Relaxed structures: Pnma SrGd2O4(101) on P42/nmc HfO2(100)

1 cell of SrGd2O4(101) on 3 of HfO2(100), with [010] along [010]; the film is strained by +3.3% and −1.2% in the plane and −0.5% along its normal. The learned potential PET-MAD placed the film on the substrate, for up to three pairs of terminations. DFT then relaxed up to 6 Å on each side of the interface, with the rest of the substrate held and the rest of the film rigid, and the same atoms of each slab alone.

The interface (24 Gd, 33 Hf, 114 O and 12 Sr atoms), relaxed in r2SCAN+rVV10:
183
Lattice="3.5642 0 0 0 15.4569 0 0 0 56" pbc="T T F"
O 1.782 0.911 6.566
O 1.781 3.343 6.631
O 1.782 6.063 6.566
O 1.781 8.495 6.631
O 1.782 11.215 6.566
O 1.781 13.647 6.631
Hf 3.564 2.046 6.906
Hf 3.564 7.199 6.906
Hf 3.564 12.351 6.906
Hf 1.782 4.676 8.171
Hf 1.782 9.829 8.171
Hf 1.782 14.981 8.171
O 0.001 0.693 8.418
O 0.001 5.846 8.418
O 0.001 10.998 8.418
O 3.563 3.313 8.465
O 3.563 8.465 8.465
O 3.563 13.618 8.465
O 1.78 4.135 10.231
O 1.78 9.288 10.231
O 1.78 14.44 10.231
O 1.782 1.568 10.387
Hf 0.002 2.522 10.397
O 1.782 6.72 10.387
Hf 0.002 7.675 10.397
O 1.782 11.872 10.387
Hf 0.002 12.827 10.397
Hf 1.782 0 12.07
O 0 1.038 12.07
O 0 3.615 12.07
Hf 1.782 5.152 12.07
O 0 6.191 12.07
O 0 8.767 12.07
Hf 1.782 10.305 12.07
O 0 11.343 12.07
O 0 13.919 12.07
O 1.782 1.538 13.853
Hf 0 2.576 13.853
O 1.782 4.114 13.853
O 1.782 6.69 13.853
Hf 0 7.729 13.853
O 1.782 9.266 13.853
O 1.782 11.843 13.853
Hf 0 12.881 13.853
O 1.782 14.419 13.853
Hf 1.782 0 15.635
O 0 1.038 15.635
O 0 3.615 15.635
Hf 1.782 5.152 15.635
O 0 6.191 15.635
O 0 8.767 15.635
Hf 1.782 10.305 15.635
O 0 11.343 15.635
O 0 13.919 15.635
O 1.782 1.538 17.417
Hf 0 2.576 17.417
O 1.782 4.114 17.417
O 1.782 6.69 17.417
Hf 0 7.729 17.417
O 1.782 9.266 17.417
O 1.782 11.843 17.417
Hf 0 12.881 17.417
O 1.782 14.419 17.417
Hf 1.782 0 19.199
O 0 1.038 19.199
O 0 3.615 19.199
Hf 1.782 5.152 19.199
O 0 6.191 19.199
O 0 8.767 19.199
Hf 1.782 10.305 19.199
O 0 11.343 19.199
O 0 13.919 19.199
O 1.782 6.728 20.892
Hf 0 7.68 20.893
O 1.782 11.848 20.918
Hf 0 12.819 20.871
O 1.782 14.404 20.93
O 1.783 1.555 20.951
Hf 0.001 2.567 20.966
O 1.782 9.291 21.034
O 1.781 4.14 21.081
O 0.001 0.902 22.737
O 0 13.827 22.668
O 0 8.582 22.794
O 0 11.129 22.828
Hf 1.783 15.226 22.816
O 3.563 3.464 22.884
O 3.564 5.981 22.901
Hf 1.782 9.99 23.015
Hf 1.781 4.742 23.168
Hf 0.001 12.649 24.311
Hf 0 7.359 24.365
O 1.783 13.9 24.429
O 1.783 0.982 24.529
Hf 0.002 2.102 24.503
O 1.782 8.709 24.655
O 1.782 11.403 24.671
O 1.78 3.472 24.758
O 1.782 6.235 24.784
O 0.001 12.917 26.346
O 0 1.395 26.484
Sr 1.783 14.946 26.666
Gd 1.783 11.431 26.936
O 0.001 10.409 27.982
Gd 0.003 2.41 28.318
O 0.003 4.687 28.641
O 1.784 12.819 28.686
Gd 1.785 6.009 28.937
O 0.003 0.085 29.195
O 0.003 7.544 29.451
Sr 1.782 9.569 29.54
O 1.786 2.542 29.641
Gd 0.002 13.007 29.907
Gd 1.785 0.478 30.675
O 1.785 5.726 31.119
O 0.003 11.071 31.143
Sr 0.003 3.78 31.189
O 1.785 13.808 31.485
Gd 0.002 7.292 31.742
O 0.003 1.061 31.944
O 1.784 8.599 32.066
Gd 1.786 10.823 32.66
O 1.785 3.322 32.962
Sr 0.004 14.206 33.371
O 0.002 6.458 33.862
Gd 0.001 2.043 33.96
O 0.003 10.165 34.074
O 1.786 12.421 34.241
Gd 1.785 5.088 34.354
O 1.783 0.675 34.455
Sr 1.783 8.382 34.938
O 0.002 3.808 35.348
Gd 0.003 11.766 35.653
O 0.004 13.942 36.225
O 1.785 6.119 36.389
Gd 1.785 15.267 36.556
O 0.003 8.771 36.834
O 0.003 1.299 37.139
Sr 1.784 3.296 37.204
O 1.785 11.511 37.179
Gd 0.003 6.608 37.65
Gd 1.785 9.589 38.322
O 0.001 4.688 38.795
Sr 0.005 12.901 38.77
O 1.785 14.9 38.837
O 1.784 7.425 39.139
Gd 0.003 0.931 39.419
O 0.003 10.074 39.585
O 1.784 2.258 39.748
Gd 1.786 4.435 40.321
O 1.785 12.392 40.622
Sr 0.004 7.819 41.032
O 0.002 0.071 41.522
Gd 0.001 11.112 41.62
O 0.003 3.777 41.734
O 1.786 6.034 41.902
Gd 1.785 14.157 42.015
O 1.783 9.744 42.115
Sr 1.783 1.994 42.599
O 0.002 12.877 43.009
Gd 0.003 5.378 43.314
O 0.004 7.555 43.885
O 1.785 15.088 43.996
Gd 1.785 8.818 44.198
O 0.003 2.323 44.445
O 1.786 5.07 44.767
O 0.001 10.422 44.794
Sr 1.783 12.388 44.752
Gd 0.004 0.219 45.228
Gd 1.789 3.118 45.936
O 0.001 13.682 46.352
O 1.784 8.615 46.478
O 1.783 0.832 46.6
Sr 0.005 6.454 46.607
Gd 0.003 10.118 46.916
O 0.007 3.681 47.04
O 1.785 11.421 47.349
Gd 1.784 13.731 47.659
O 1.788 5.756 48.27
Gd 0.016 4.412 49.035
Sr 0.019 1.149 49.066
O 1.805 14.96 49.257
O 1.792 3.062 49.52

The strained slab of Pnma SrGd2O4(101) alone (24 Gd, 48 O and 12 Sr atoms), relaxed in r2SCAN+rVV10:
84
Lattice="3.5642 0 0 0 15.4569 0 0 0 38.4" pbc="T T F"
O 0.021 13.099 7.611
O 0.063 1.188 7.847
Gd 1.795 11.7 8.041
Sr 1.839 15.001 8.092
O 0.017 10.379 8.838
Gd 0.007 2.443 9.461
O 0.006 4.75 9.734
O 1.794 12.425 10.065
Gd 1.788 6.072 10.183
O 3.563 15.316 10.502
Sr 1.798 9.712 10.558
O 0.006 7.588 10.664
O 1.784 2.491 10.805
Gd 0.011 13.009 11.184
Gd 1.786 0.468 11.91
O 1.788 5.711 12.321
O 0.007 11.029 12.347
Sr 0.005 3.773 12.386
O 1.789 13.789 12.721
Gd 0.007 7.339 12.961
O 0.003 1.063 13.152
O 1.789 8.579 13.353
Gd 1.789 10.803 13.868
O 1.788 3.303 14.17
Sr 0.007 14.187 14.579
O 0.005 6.439 15.07
Gd 0.004 2.023 15.168
O 0.007 10.145 15.282
O 1.789 12.402 15.449
Gd 1.788 5.068 15.562
O 1.787 0.655 15.662
Sr 1.786 8.362 16.146
O 0.005 3.788 16.556
Gd 0.006 11.746 16.861
O 0.007 13.923 17.433
O 1.788 6.1 17.597
Gd 1.788 15.248 17.764
O 0.006 8.751 18.042
O 0.006 1.28 18.347
Sr 1.788 3.277 18.412
O 1.789 11.491 18.387
Gd 0.006 6.588 18.858
Gd 1.789 9.569 19.53
O 0.004 4.669 20.003
Sr 0.008 12.882 19.978
O 1.788 14.881 20.044
O 1.787 7.406 20.347
Gd 0.006 0.912 20.627
O 0.006 10.055 20.793
O 1.788 2.239 20.956
Gd 1.789 4.416 21.529
O 1.788 12.373 21.83
Sr 0.007 7.799 22.24
O 0.005 0.051 22.73
Gd 0.004 11.093 22.828
O 0.007 3.758 22.942
O 1.789 6.015 23.11
Gd 1.788 14.138 23.223
O 1.787 9.725 23.323
Sr 1.786 1.975 23.807
O 0.005 12.858 24.217
Gd 0.006 5.359 24.522
O 0.007 7.536 25.093
O 1.789 15.068 25.204
Gd 1.789 8.799 25.406
O 0.006 2.304 25.653
O 1.789 5.05 25.975
O 0.005 10.402 26.002
Sr 1.787 12.369 25.96
Gd 0.007 0.2 26.436
Gd 1.793 3.098 27.143
O 0.004 13.663 27.56
O 1.787 8.596 27.686
O 1.786 0.813 27.808
Sr 0.008 6.434 27.815
Gd 0.006 10.098 28.124
O 0.011 3.662 28.248
O 1.788 11.402 28.557
Gd 1.788 13.712 28.867
O 1.791 5.737 29.478
Gd 0.019 4.392 30.243
Sr 0.022 1.129 30.273
O 1.808 14.94 30.465
O 1.796 3.042 30.728
